Ba3SrBe2As4 (Cm)

Ba3SrBe2As4 was derived from Sr2BeP2 (Cmc21; itself a constructed crystal) by replacing P by As, then replacing 75% of the Sr by Ba in an ordered pattern.

How was it computed?
Our DFT code relaxed the cell in r2SCAN, with our DFT code's soft PAW datasets, plane waves to 500 eV, Gaussian smearing of 0.1 eV. That geometry also served for WC (GPAW). A copy was also relaxed with PBEsol (our DFT code) and the machine-learned potential PET-MAD-S 1.6.

Computing times, on virtual CPUs of a shared AMD EPYC server
Method | k-points | One run
r2SCAN (our DFT code) | 7×4×7 | 3 min on 1 CPU
PBEsol (our DFT code) | 7×4×7 | 1.8 min on 1 CPU
WC (GPAW) | 7×4×7 | not given
HSE06 (our DFT code) | 7×4×7 | 2.7 min on 8 CPUs
PET-MAD-S 1.6 | n/a | under 1 s on 1 CPU
One run is the wall time to compute the 10-atom cell from scratch, at fixed geometry with those k-points, plus any analysis of its bands, orbitals and charges, which differs between methods.

The density of states is a broadened average over interpolated bands, and can be 20% or more from the value at the Fermi level itself.

Where are the atoms?
{"space_group": "Cm (No. 8)", "abc_angstrom": [18.326, 4.208, 7.688], "angles": [90, 90.63, 90], "sites": [["Be", "2a", 0.6205, 0, 0.5711], ["Be", "2a", 0.3819, 0, 0.0836], ["As", "2a", 0.847, 0, 0.2045], ["As", "2a", 0.1502, 0, 0.7032], ["As", "2a", 0.5785, 0, 0.296], ["As", "2a", 0.4237, 0, 0.8153], ["Ba", "2a", 0.9736, 0, 0.5045], ["Sr", "2a", 0.0244, 0, 0.0046], ["Ba", "2a", 0.7876, 0, 0.8008], ["Ba", "2a", 0.2127, 0, 0.2971]]}

What does the calculation predict?
Property | r2SCAN | PBEsol | PET-MAD-S 1.6 | WC
Volume per atom (Å³) | 29.64 | 28.39 | 29.59 | n/a
Bulk modulus (GPa) | n/a | n/a | 39 | n/a
Density of states within 0.4 eV of E_F (states/eV per atom) | 0.09 | 0.14 | n/a | 0.14

It has no band gap in r2SCAN.

What is known of its stability?
At 0 K, r2SCAN finds no imaginary vibration at the zone centre. Its r2SCAN energy of mixing from Sr2BeAs2 and Ba2BeAs2 in the Cmc21 structure is +9 meV/atom.